Relaxed structures: Fm-3m NaCl(100) on Pm-3m SrTiO3(100)

1 cell of NaCl(100) on 1 of SrTiO3(100), with [01-1] along [010]; the film is strained by −0.6% and −0.6% in the plane and +0.5% along its normal. The learned potential PET-MAD placed the film on the substrate, for up to three pairs of terminations. DFT then relaxed up to 6 Å on each side of the interface, with the rest of the substrate held and the rest of the film rigid, and the same atoms of each slab alone.

The interface (7 Cl, 7 Na, 15 O, 5 Sr and 5 Ti atoms), relaxed in r2SCAN+rVV10:
39
Lattice="3.902 0 0 0 3.902 0 0 0 50.4" pbc="T T F"
O 1.948 1.948 6.866
Sr 0.004 0.002 7.074
O 3.901 1.949 8.812
Ti 1.952 1.952 8.766
O 1.95 3.9 8.811
Sr 0.002 0.001 10.819
O 1.95 1.949 10.777
O 1.951 0 12.712
O 0 1.951 12.712
Ti 1.951 1.951 12.712
Sr 0 0 14.663
O 1.951 1.951 14.663
O 1.951 0 16.614
O 0 1.951 16.614
Ti 1.951 1.951 16.614
Sr 0 0 18.565
O 1.951 1.951 18.565
O 0.002 1.947 20.507
Ti 1.941 1.967 20.5
O 1.952 3.897 20.507
Sr 3.88 0.027 22.506
O 1.965 1.936 22.459
Ti 1.895 2.012 24.347
O 0.028 1.93 24.38
O 1.972 3.875 24.38
Na 3.897 0.009 26.314
Cl 1.966 1.939 26.87
Cl 0.005 0.004 29.515
Na 1.956 1.956 29.612
Na 0.005 0.007 32.348
Cl 1.956 1.958 32.348
Cl 0.005 0.007 35.137
Na 1.956 1.958 35.137
Na 0.005 0.007 37.926
Cl 1.956 1.958 37.926
Cl 0.008 0.007 40.701
Na 1.966 1.963 40.732
Na 0.008 0.006 43.447
Cl 1.959 1.956 43.556

The strained slab of Fm-3m NaCl(100) alone (7 Cl and 7 Na atoms), relaxed in r2SCAN+rVV10:
14
Lattice="3.902 0 0 0 3.902 0 0 0 30.24" pbc="T T F"
Cl 1.957 1.96 6.707
Na 0.007 0.009 6.816
Na 1.955 1.961 9.516
Cl 0.004 0.01 9.553
Na 0.004 0.011 12.326
Cl 1.955 1.963 12.326
Cl 0.004 0.011 15.115
Na 1.955 1.963 15.115
Na 0.004 0.011 17.904
Cl 1.955 1.963 17.904
Cl 0.007 0.011 20.679
Na 1.966 1.967 20.71
Na 0.008 0.011 23.425
Cl 1.958 1.96 23.533

The interface (7 Cl, 7 Na, 15 O, 5 Sr and 5 Ti atoms), relaxed in r2SCAN+rVV10:
39
Lattice="3.902 0 0 0 3.902 0 0 0 50.4" pbc="T T F"
O 1.989 0.035 6.754
Ti 1.89 1.905 6.848
O 0.046 1.979 6.76
Sr 3.867 3.886 8.588
O 1.97 1.957 8.688
O 1.979 0.001 10.639
O 0.022 1.952 10.638
Ti 1.908 1.948 10.656
Sr 0 0 12.578
O 1.951 1.951 12.578
O 1.951 0 14.529
O 0 1.951 14.529
Ti 1.951 1.951 14.529
Sr 0 0 16.48
O 1.951 1.951 16.48
O 1.951 0 18.431
O 0 1.951 18.431
Ti 1.951 1.951 18.431
Sr 0 0 20.333
O 1.951 1.951 20.372
O 1.951 0.001 22.322
O 0 1.952 22.322
Ti 1.951 1.951 22.37
Sr 0 0 24.057
O 1.951 1.952 24.295
Na 1.951 1.952 26.702
Cl 0 0.002 26.949
Cl 1.951 1.954 29.635
Na 0 0.003 29.702
Cl 0 0.003 32.458
Na 1.951 1.954 32.458
Na 0 0.003 35.247
Cl 1.951 1.954 35.247
Cl 0 0.003 38.036
Na 1.951 1.954 38.036
Na 0.011 0.008 40.842
Cl 1.954 1.954 40.811
Na 1.954 1.954 43.557
Cl 0.003 0.001 43.665
